Relaxed surfaces of In3Al5O12 (Ia-3d)

Miller indices refer to the conventional cell with roughly a = 12.0 Å. A slab's termination, or an adsorbate's site, needn't be the most stable one. Unless it was free, the lattice is the bulk crystal's, which may come from another functional.

A (510) slab (100 Al, 60 In and 240 O atoms), relaxed in r2SCAN with the first 200 atoms held:
400
Lattice="11.8337 0 0 -5.9168 30.17 0 0 0 28.6775" pbc="T T F"
O -2.341 12.119 11.507
Al 2.958 13.925 11.521
Al 8.875 13.925 11.521
O 8.258 15.73 11.536
Al 0 29.01 11.521
Al 5.917 29.01 11.521
O 5.577 3.024 11.729
O -1.773 28.338 11.734
Al 0 15.375 11.812
In 5.917 15.375 11.812
In -2.958 22.918 11.812
Al 2.958 22.918 11.812
O 6.257 27.15 11.779
O 8.535 7.17 11.979
O 0.617 10.458 12.037
O -2.341 18.054 12.001
O 7.102 19.514 12.01
O -0.617 22.527 12.033
O -3.298 25.271 11.982
O -4.144 29.548 11.976
In 1.479 1.741 12.102
Al 4.438 1.741 12.102
In 7.396 1.741 12.102
Al 10.354 1.741 12.102
O 7.102 13.47 12.06
O 1.185 20.181 12.143
O 1.773 4.103 12.227
O 2.618 8.38 12.221
O 5.3 11.125 12.17
O 1.185 14.137 12.193
O 3.575 15.597 12.203
O 6.534 23.193 12.167
O 2.618 26.481 12.224
O 0.34 6.501 12.425
In 2.958 10.734 12.392
Al 8.875 10.734 12.392
In 0 18.276 12.392
Al 5.917 18.276 12.392
O 5.577 0.457 12.474
O 4.144 5.313 12.469
Al 0 4.642 12.682
Al 5.917 4.642 12.682
O 2.341 17.921 12.667
Al -2.958 19.727 12.682
Al 2.958 19.727 12.682
O 3.575 21.532 12.696
O -0.34 2.782 12.939
O 7.69 3.97 12.894
O 6.257 8.826 12.889
Al 0 21.177 12.972
In 5.917 21.177 12.972
Al -2.958 28.72 12.972
In 2.958 28.72 12.972
O 9.215 0.903 13.143
O 10.06 5.18 13.136
O 3.298 12.972 13.139
O -0.617 16.26 13.197
O 4.732 19.272 13.22
O 2.341 23.856 13.161
O 4.732 25.316 13.171
O 0.617 28.329 13.194
In -1.479 7.543 13.262
Al 1.479 7.543 13.262
In 4.438 7.543 13.262
Al 7.396 7.543 13.262
O 6.534 16.927 13.33
O -1.185 25.983 13.304
O 5.3 28.995 13.327
O 3.298 2.113 13.385
O -1.773 9.905 13.388
O -2.618 14.182 13.381
O -1.185 19.939 13.354
O -3.575 21.399 13.363
O 6.257 6.259 13.635
O 7.69 11.115 13.63
O -0.34 12.303 13.585
In -2.958 16.536 13.552
Al 2.958 16.536 13.552
In 0 24.078 13.552
Al 5.917 24.078 13.552
Al 0 10.443 13.842
Al 5.917 10.443 13.842
O -2.341 23.723 13.828
Al -2.958 25.528 13.842
Al 2.958 25.528 13.842
O -3.575 27.334 13.857
O 5.577 14.628 14.05
In 2.958 4.351 14.132
Al 8.875 4.351 14.132
O 0.34 8.584 14.099
O 4.144 9.772 14.055
Al 0 26.979 14.132
In 5.917 26.979 14.132
O 1.185 0.948 14.331
O 2.618 6.705 14.303
O 1.773 10.982 14.297
O -3.298 18.774 14.3
O -2.341 29.658 14.321
O 5.3 3.96 14.354
Al -1.479 13.344 14.422
In 1.479 13.344 14.422
Al 4.438 13.344 14.422
In 7.396 13.344 14.422
O 0.617 22.062 14.357
O -4.732 25.074 14.381
O 7.102 1.615 14.464
O 0.617 4.627 14.487
O 8.535 7.915 14.545
O 1.773 15.707 14.548
O 2.618 19.984 14.542
O 5.3 22.728 14.491
O 1.185 25.741 14.514
O 3.575 27.201 14.523
O 0.34 18.105 14.745
Al -2.958 22.337 14.713
In 2.958 22.337 14.713
In 0 29.88 14.713
Al 5.917 29.88 14.713
O 5.577 12.061 14.795
O 4.144 16.917 14.79
Al 2.958 1.16 15.003
Al 8.875 1.16 15.003
O 9.492 2.966 15.017
Al 0 16.245 15.003
Al 5.917 16.245 15.003
O 2.341 29.525 14.988
O 7.69 15.574 15.215
O 6.257 20.429 15.21
In 0 2.611 15.293
Al 5.917 2.611 15.293
Al 2.958 10.153 15.293
In 8.875 10.153 15.293
O -0.34 14.386 15.26
O 10.649 0.706 15.541
O 8.258 5.29 15.482
O -1.185 6.75 15.491
O 6.534 9.762 15.514
O 9.215 12.507 15.464
O -1.773 16.784 15.457
O 3.298 24.576 15.46
O -0.617 27.864 15.518
O 4.732 7.417 15.625
O -0.617 10.429 15.648
In -1.479 19.146 15.583
Al 1.479 19.146 15.583
In 4.438 19.146 15.583
Al 7.396 19.146 15.583
O 4.732 1.373 15.674
O 2.341 2.833 15.684
O 3.298 13.717 15.706
O -1.773 21.509 15.709
O -2.618 25.786 15.702
O -5.3 28.53 15.651
Al 0 5.512 15.873
In 5.917 5.512 15.873
O -0.34 23.907 15.906
In -2.958 28.139 15.873
Al 2.958 28.139 15.873
O 6.257 17.863 15.955
O -4.144 22.719 15.951
O 3.575 5.157 16.149
Al 2.958 6.962 16.163
Al 8.875 6.962 16.163
O 2.341 8.768 16.177
Al 0 22.047 16.163
Al 5.917 22.047 16.163
O 0.34 20.187 16.42
O 4.144 21.376 16.375
O 5.577 26.231 16.371
In 0 8.413 16.453
Al 5.917 8.413 16.453
Al -2.958 15.955 16.453
In 2.958 15.955 16.453
O 2.618 0.208 16.62
O 3.575 11.092 16.642
O 2.618 18.309 16.624
O 1.773 22.586 16.617
O 6.534 3.496 16.678
O 1.185 6.508 16.701
O 1.185 12.552 16.652
O 5.3 15.564 16.675
In -4.438 24.948 16.743
Al -1.479 24.948 16.743
In 1.479 24.948 16.743
Al 4.438 24.948 16.743
O -0.617 4.162 16.812
O 7.102 7.175 16.835
O 9.492 8.635 16.844
O 7.102 13.219 16.785
O 0.617 16.231 16.808
O 8.535 1.418 16.862
O -3.298 19.519 16.866
O 1.773 27.311 16.869
Al 2.958 3.771 17.033
In 8.875 3.771 17.033
Al 0 11.314 17.033
In 5.917 11.314 17.033
O 5.577 23.665 17.116
O 4.144 28.521 17.111
O 0.34 29.709 17.066
O -4.462 27.602 7.295
O 5.101 29.744 7.326
O 3.443 24.894 7.384
In 3.045 29.912 7.399
O 6.868 0.004 7.481
O 1.053 26.511 7.508
O -4.119 24.976 7.66
In 5.636 25.024 7.836
Al 0.006 25.153 7.827
O -1.7 25.345 7.77
Al -3.12 26.664 7.871
O 4.725 26.993 8.047
Al 5.965 28.26 7.991
Al 2.933 26.468 8.118
O -1.944 28.036 8.27
O 0.943 5.127 8.422
In 0.14 28.217 8.409
O 2.298 0.724 8.506
In 2.985 5.444 8.538
O -2.842 20.191 8.526
O 4.781 2.177 8.582
O 5.053 5.714 8.579
O 5.203 23.141 8.584
O 10.676 2.704 8.706
O 0.798 23.939 8.685
O 2.499 28.283 8.653
Al 6.008 0.924 8.797
O 3.036 21.167 8.758
In 3.006 23.339 8.781
O 5.644 19.393 8.851
Al -3.028 24.325 8.927
In 0.11 0.879 8.979
O 8.139 4.026 9.178
O 9.376 0.591 9.269
Al 3.044 2.165 9.343
Al 0.079 3.828 9.33
O 7.927 17.444 9.311
Al 8.958 2.432 9.414
O -0.391 21.667 9.409
Al 6.347 18.002 9.485
In 6.006 3.75 9.558
O -0.822 10.981 9.641
Al 4.376 20.401 9.618
In 7.476 20.884 9.61
O -5.349 28.956 9.606
O 9.659 6.564 9.673
O 7.105 7.964 9.697
In 8.922 11.217 9.673
Al -1.547 20.38 9.699
O -3.232 26.268 9.7
In -2.885 29.346 9.737
O 7.169 1.797 9.763
O 1.251 2.594 9.816
O 1.197 8.534 9.828
O 6.847 11.6 9.849
O -4.108 23.066 9.797
O 2.739 25.851 9.761
O -0.536 29.768 9.792
O 3.48 3.901 9.905
Al 5.893 6.677 9.881
In 1.332 20.522 9.959
O -1.719 24.015 10.109
O 6.089 25.168 10.107
Al 2.984 29.26 10.088
In -0.043 6.719 10.159
O -0.346 19.166 10.21
O 2.437 6.388 10.347
Al -0.011 23.218 10.295
Al 5.839 23.279 10.32
O 3.715 9.873 10.407
Al 8.847 7.987 10.452
Al 2.928 8.25 10.496
Al 0.011 9.646 10.549
O 5.602 21.39 10.521
O 0.301 27.347 10.485
In 2.706 17.233 10.638
O 1.739 22.585 10.629
In 5.824 9.521 10.721
Al -2.985 17.136 10.687
O 3.324 19.438 10.74
O -0.518 4.662 10.779
O 4.686 7.582 10.764
O 2.215 12.439 10.752
O 4.767 13.8 10.84
O 3.313 1.283 10.871
O 6.489 5.367 10.932
O 0.673 16.709 10.913
O 5.554 17.324 10.875
O 4.131 23.762 10.873
Al -4.481 26.055 10.938
Al 1.489 26.095 10.947
In 8.887 5.013 10.991
O -1.197 8.453 10.998
O 8.372 9.709 11.015
O -1.251 14.372 10.954
Al 5.912 12.466 11.146
O -2.658 20.796 11.085
In 4.416 26.044 11.109
In -1.472 26.08 11.109
O 4.172 28.455 11.06
O 11.49 0.701 11.237
O 9.234 2.646 11.158
Al 2.953 4.942 11.256
In 0.134 12.472 11.258
O 0.35 24.845 11.339
O 1.773 29.588 11.297
Al 0.059 27.72 17.172
Al 5.857 27.946 17.212
O 8.251 10.93 17.29
O -2.404 14.513 17.282
Al 8.847 12.728 17.352
Al 2.969 12.824 17.419
In -0.03 14.213 17.508
O -0.31 25.987 17.524
O 0.536 1.89 17.61
Al 2.933 21.76 17.594
O 9.205 5.851 17.739
Al 5.928 14.214 17.696
In -2.812 21.867 17.745
O -2.748 24.14 17.743
In 10.362 0.451 17.788
In 4.43 0.711 17.807
O 5.188 9.332 17.758
O -1.221 18.302 17.774
O -4.233 27.387 17.814
O 4.177 2.86 17.922
O 0.696 9.887 17.915
O -1.171 12.32 17.85
O 8.39 16.915 17.877
O 6.674 21.38 17.868
O -1.619 28.289 17.888
Al 1.48 0.496 17.983
Al 7.356 0.601 17.973
O 3.347 6.996 18.041
O 4.757 12.955 17.973
O 2.335 14.536 18.034
O 4.761 19.058 18.026
O -0.596 22.056 17.957
O 3.158 24.825 17.965
O 1.771 4.198 18.235
In 2.944 9.835 18.235
In 5.96 17.069 18.23
Al 0.036 17.151 18.213
Al 8.861 9.549 18.255
O -5.689 29.469 18.251
Al 5.924 3.335 18.391
Al 0.079 3.56 18.397
Al -2.956 18.657 18.374
Al 2.859 18.677 18.405
Al 6.167 19.934 18.544
In -0.174 20.13 18.611
O 2.554 20.488 18.645
O 5.615 5.073 18.705
O -0.486 7.562 18.671
O 3.46 16.954 18.687
Al -3.113 28.397 18.686
O 6.102 1.53 18.783
In 1.407 6.267 18.945
O 2.46 11.82 18.886
O -0.658 15.702 18.917
O 1.097 18.399 18.911
O 10.433 2.545 18.966
O 7.776 3.442 18.968
O 7.545 8.775 19.035
O 6.655 15.22 18.961
O -2.294 20.213 19.14
Al 10.276 6.205 19.173
Al 4.472 6.299 19.248
In 7.464 6.655 19.201
O 8.439 12.899 19.18
O 7.159 18.689 19.167
O -3.211 30.071 19.162
O 8.623 0.546 19.26
O -1.655 9.899 19.294
O -0.287 5.001 19.427
In 8.737 15.051 19.409
Al 8.862 2.26 19.525
Al -0.008 9.237 19.512
Al 5.819 9.241 19.471
Al 2.757 15.516 19.565
O 6.208 10.977 19.653
O 5.639 7.444 19.879
O 1.39 8.222 20.126
O 3.96 9.352 20.085
In -1.438 11.845 20.224
O 0.205 13.252 20.188
O 4.156 14.813 20.251
O 9.049 6.308 20.371
Al 1.543 12.02 20.396
Al 7.434 12.018 20.437
O 3.232 6.326 20.532
Al -0.191 14.979 20.497
Al 2.998 8.042 20.622
O 0.408 10.674 20.556
O 1.368 15.74 20.574
In 4.544 12.918 20.806
O -1.873 14.952 21.027
O 8.776 11.358 21.338
O 6.445 13.108 21.343
O 2.8 12.301 21.551

A (510) slab (100 Al, 60 In and 240 O atoms), relaxed in r2SCAN with the first 200 atoms held:
400
Lattice="11.8337 0 0 -5.9168 30.17 0 0 0 28.6775" pbc="T T F"
O -2.341 12.119 11.507
Al 2.958 13.925 11.521
Al 8.875 13.925 11.521
O 8.258 15.73 11.536
Al 0 29.01 11.521
Al 5.917 29.01 11.521
O 5.577 3.024 11.729
O -1.773 28.338 11.734
Al 0 15.375 11.812
In 5.917 15.375 11.812
In -2.958 22.918 11.812
Al 2.958 22.918 11.812
O 6.257 27.15 11.779
O 8.535 7.17 11.979
O 0.617 10.458 12.037
O -2.341 18.054 12.001
O 7.102 19.514 12.01
O -0.617 22.527 12.033
O -3.298 25.271 11.982
O -4.144 29.548 11.976
In 1.479 1.741 12.102
Al 4.438 1.741 12.102
In 7.396 1.741 12.102
Al 10.354 1.741 12.102
O 7.102 13.47 12.06
O 1.185 20.181 12.143
O 1.773 4.103 12.227
O 2.618 8.38 12.221
O 5.3 11.125 12.17
O 1.185 14.137 12.193
O 3.575 15.597 12.203
O 6.534 23.193 12.167
O 2.618 26.481 12.224
O 0.34 6.501 12.425
In 2.958 10.734 12.392
Al 8.875 10.734 12.392
In 0 18.276 12.392
Al 5.917 18.276 12.392
O 5.577 0.457 12.474
O 4.144 5.313 12.469
Al 0 4.642 12.682
Al 5.917 4.642 12.682
O 2.341 17.921 12.667
Al -2.958 19.727 12.682
Al 2.958 19.727 12.682
O 3.575 21.532 12.696
O -0.34 2.782 12.939
O 7.69 3.97 12.894
O 6.257 8.826 12.889
Al 0 21.177 12.972
In 5.917 21.177 12.972
Al -2.958 28.72 12.972
In 2.958 28.72 12.972
O 9.215 0.903 13.143
O 10.06 5.18 13.136
O 3.298 12.972 13.139
O -0.617 16.26 13.197
O 4.732 19.272 13.22
O 2.341 23.856 13.161
O 4.732 25.316 13.171
O 0.617 28.329 13.194
In -1.479 7.543 13.262
Al 1.479 7.543 13.262
In 4.438 7.543 13.262
Al 7.396 7.543 13.262
O 6.534 16.927 13.33
O -1.185 25.983 13.304
O 5.3 28.995 13.327
O 3.298 2.113 13.385
O -1.773 9.905 13.388
O -2.618 14.182 13.381
O -1.185 19.939 13.354
O -3.575 21.399 13.363
O 6.257 6.259 13.635
O 7.69 11.115 13.63
O -0.34 12.303 13.585
In -2.958 16.536 13.552
Al 2.958 16.536 13.552
In 0 24.078 13.552
Al 5.917 24.078 13.552
Al 0 10.443 13.842
Al 5.917 10.443 13.842
O -2.341 23.723 13.828
Al -2.958 25.528 13.842
Al 2.958 25.528 13.842
O -3.575 27.334 13.857
O 5.577 14.628 14.05
In 2.958 4.351 14.132
Al 8.875 4.351 14.132
O 0.34 8.584 14.099
O 4.144 9.772 14.055
Al 0 26.979 14.132
In 5.917 26.979 14.132
O 1.185 0.948 14.331
O 2.618 6.705 14.303
O 1.773 10.982 14.297
O -3.298 18.774 14.3
O -2.341 29.658 14.321
O 5.3 3.96 14.354
Al -1.479 13.344 14.422
In 1.479 13.344 14.422
Al 4.438 13.344 14.422
In 7.396 13.344 14.422
O 0.617 22.062 14.357
O -4.732 25.074 14.381
O 7.102 1.615 14.464
O 0.617 4.627 14.487
O 8.535 7.915 14.545
O 1.773 15.707 14.548
O 2.618 19.984 14.542
O 5.3 22.728 14.491
O 1.185 25.741 14.514
O 3.575 27.201 14.523
O 0.34 18.105 14.745
Al -2.958 22.337 14.713
In 2.958 22.337 14.713
In 0 29.88 14.713
Al 5.917 29.88 14.713
O 5.577 12.061 14.795
O 4.144 16.917 14.79
Al 2.958 1.16 15.003
Al 8.875 1.16 15.003
O 9.492 2.966 15.017
Al 0 16.245 15.003
Al 5.917 16.245 15.003
O 2.341 29.525 14.988
O 7.69 15.574 15.215
O 6.257 20.429 15.21
In 0 2.611 15.293
Al 5.917 2.611 15.293
Al 2.958 10.153 15.293
In 8.875 10.153 15.293
O -0.34 14.386 15.26
O 10.649 0.706 15.541
O 8.258 5.29 15.482
O -1.185 6.75 15.491
O 6.534 9.762 15.514
O 9.215 12.507 15.464
O -1.773 16.784 15.457
O 3.298 24.576 15.46
O -0.617 27.864 15.518
O 4.732 7.417 15.625
O -0.617 10.429 15.648
In -1.479 19.146 15.583
Al 1.479 19.146 15.583
In 4.438 19.146 15.583
Al 7.396 19.146 15.583
O 4.732 1.373 15.674
O 2.341 2.833 15.684
O 3.298 13.717 15.706
O -1.773 21.509 15.709
O -2.618 25.786 15.702
O -5.3 28.53 15.651
Al 0 5.512 15.873
In 5.917 5.512 15.873
O -0.34 23.907 15.906
In -2.958 28.139 15.873
Al 2.958 28.139 15.873
O 6.257 17.863 15.955
O -4.144 22.719 15.951
O 3.575 5.157 16.149
Al 2.958 6.962 16.163
Al 8.875 6.962 16.163
O 2.341 8.768 16.177
Al 0 22.047 16.163
Al 5.917 22.047 16.163
O 0.34 20.187 16.42
O 4.144 21.376 16.375
O 5.577 26.231 16.371
In 0 8.413 16.453
Al 5.917 8.413 16.453
Al -2.958 15.955 16.453
In 2.958 15.955 16.453
O 2.618 0.208 16.62
O 3.575 11.092 16.642
O 2.618 18.309 16.624
O 1.773 22.586 16.617
O 6.534 3.496 16.678
O 1.185 6.508 16.701
O 1.185 12.552 16.652
O 5.3 15.564 16.675
In -4.438 24.948 16.743
Al -1.479 24.948 16.743
In 1.479 24.948 16.743
Al 4.438 24.948 16.743
O -0.617 4.162 16.812
O 7.102 7.175 16.835
O 9.492 8.635 16.844
O 7.102 13.219 16.785
O 0.617 16.231 16.808
O 8.535 1.418 16.862
O -3.298 19.519 16.866
O 1.773 27.311 16.869
Al 2.958 3.771 17.033
In 8.875 3.771 17.033
Al 0 11.314 17.033
In 5.917 11.314 17.033
O 5.577 23.665 17.116
O 4.144 28.521 17.111
O 0.34 29.709 17.066
O -4.459 27.596 7.295
O 5.117 29.745 7.344
O 3.446 24.897 7.384
In 3.046 29.915 7.383
O 1.054 26.51 7.51
O 0.935 30.165 7.492
O -4.117 24.971 7.659
In 5.638 25.025 7.836
Al 0.008 25.153 7.829
O -1.699 25.34 7.771
Al -3.117 26.661 7.87
Al 5.972 28.258 7.997
Al 2.936 26.472 8.119
O 4.731 26.991 8.056
O -1.943 28.032 8.271
O 0.939 5.134 8.428
In 0.142 28.223 8.405
O 2.3 0.725 8.506
In 2.983 5.446 8.54
O -2.842 20.186 8.529
O 4.778 2.179 8.585
O 5.052 5.717 8.58
O 5.203 23.141 8.585
O 2.504 28.283 8.647
O 10.674 2.706 8.707
O 0.799 23.937 8.687
Al 6.002 0.923 8.803
O 3.035 21.169 8.76
In 3.007 23.344 8.782
O 5.641 19.392 8.85
Al -3.027 24.324 8.928
In 0.111 0.878 8.974
O 8.138 4.024 9.178
O 9.37 0.592 9.262
Al 3.042 2.166 9.343
Al 0.076 3.828 9.331
O 7.925 17.442 9.312
Al 8.956 2.429 9.412
O -0.391 21.666 9.409
Al 6.347 18.004 9.485
In 6.006 3.749 9.558
O -0.811 10.988 9.649
Al 4.376 20.402 9.617
In 7.477 20.887 9.61
O -5.336 28.951 9.613
O 9.66 6.564 9.672
O 7.106 7.965 9.697
In 8.924 11.217 9.667
Al -1.547 20.379 9.701
O -3.231 26.262 9.699
In -2.887 29.345 9.734
O 7.165 1.797 9.768
O 1.25 2.595 9.814
O 1.199 8.533 9.826
O -4.107 23.064 9.798
O 2.739 25.85 9.76
O -0.544 29.768 9.8
O 3.478 3.903 9.904
Al 5.893 6.678 9.881
O 6.837 11.589 9.856
In 1.332 20.524 9.958
O -1.719 24.013 10.112
O 6.09 25.167 10.109
Al 2.984 29.261 10.082
In -0.043 6.718 10.156
O -0.345 19.165 10.212
O 2.438 6.389 10.349
Al -0.011 23.219 10.295
Al 5.839 23.279 10.32
O 3.713 9.876 10.409
Al 8.848 7.988 10.451
Al 2.928 8.251 10.496
Al 0.014 9.645 10.55
O 5.602 21.389 10.521
O 0.301 27.347 10.484
In 2.707 17.235 10.641
O 1.738 22.584 10.631
In 5.826 9.526 10.716
O 2.217 12.443 10.749
Al -2.984 17.136 10.687
O 3.325 19.436 10.74
O -0.52 4.662 10.781
O 4.687 7.585 10.763
O 4.767 13.802 10.841
O 3.31 1.287 10.873
O 6.488 5.367 10.933
O 0.676 16.708 10.914
O 5.552 17.324 10.875
O 4.13 23.762 10.873
Al -4.48 26.056 10.937
Al 1.489 26.096 10.946
In 8.887 5.012 10.988
O -1.195 8.452 10.997
O 8.377 9.71 11.015
O -1.253 14.376 10.954
Al 5.91 12.465 11.147
O -2.658 20.795 11.086
In 4.416 26.048 11.107
In -1.472 26.083 11.107
O 4.172 28.456 11.057
O 11.489 0.701 11.236
O 9.234 2.645 11.157
Al 2.953 4.943 11.256
In 0.135 12.469 11.251
O 0.351 24.846 11.34
O 1.774 29.585 11.295
Al 0.059 27.72 17.172
Al 5.857 27.947 17.212
O 8.249 10.93 17.291
O -2.408 14.516 17.29
Al 8.847 12.725 17.353
Al 2.966 12.82 17.42
In -0.03 14.213 17.504
O -0.309 25.986 17.524
O 0.536 1.89 17.612
Al 2.928 21.747 17.59
O 9.204 5.851 17.74
Al 5.928 14.213 17.693
In -2.81 21.87 17.744
O -2.748 24.139 17.743
In 10.362 0.452 17.787
In 4.43 0.712 17.805
O 5.19 9.335 17.759
O -1.225 18.296 17.78
O -4.234 27.386 17.815
O 4.177 2.861 17.923
O 0.694 9.887 17.916
O -1.17 12.322 17.853
O 8.375 16.921 17.868
O 6.668 21.378 17.867
O -1.62 28.286 17.888
Al 1.48 0.496 17.983
Al 7.356 0.6 17.973
O 3.347 6.999 18.042
O 4.755 12.957 17.984
O 2.333 14.528 18.037
O 4.767 19.04 18.033
O -0.591 22.057 17.957
O 3.158 24.831 17.965
O 1.771 4.198 18.236
In 2.943 9.829 18.232
Al 0.035 17.149 18.213
In 6 17.075 18.207
Al 8.859 9.547 18.254
O -5.689 29.469 18.251
Al 5.924 3.335 18.391
Al 0.078 3.559 18.397
Al -2.955 18.663 18.376
Al 2.858 18.665 18.407
Al 6.164 19.934 18.55
In -0.174 20.13 18.612
O 2.56 20.478 18.646
O 5.616 5.074 18.704
O -0.489 7.561 18.67
O 3.437 16.941 18.682
Al -3.113 28.397 18.686
O 6.102 1.53 18.782
In 1.407 6.264 18.944
O 2.457 11.816 18.889
O -0.649 15.695 18.919
O 1.093 18.399 18.914
O 10.433 2.545 18.967
O 7.776 3.443 18.969
O 7.543 8.776 19.036
O 6.645 15.219 18.962
O -2.291 20.219 19.138
Al 10.274 6.204 19.174
Al 4.472 6.298 19.248
In 7.463 6.654 19.198
O 8.437 12.89 19.18
O 7.169 18.699 19.174
O -3.21 30.07 19.162
O 8.623 0.546 19.26
O -1.658 9.897 19.294
O -0.288 5 19.427
In 8.72 15.036 19.416
Al 8.861 2.26 19.525
Al -0.012 9.23 19.51
Al 5.816 9.238 19.474
Al 2.747 15.51 19.563
O 6.2 10.974 19.671
O 5.639 7.442 19.881
O 1.387 8.216 20.125
O 3.956 9.347 20.083
In -1.437 11.835 20.23
O 0.206 13.244 20.212
O 4.1 14.793 20.32
O 9.048 6.31 20.371
Al 1.543 12.005 20.405
Al 7.434 12.014 20.443
O 3.231 6.322 20.532
Al -0.2 14.97 20.501
Al 2.995 8.038 20.622
O 0.403 10.664 20.558
O 1.357 15.744 20.577
In 4.54 12.881 20.797
O -1.882 14.953 21.027
O 8.777 11.361 21.348
O 6.442 13.117 21.328
O 2.806 12.248 21.56
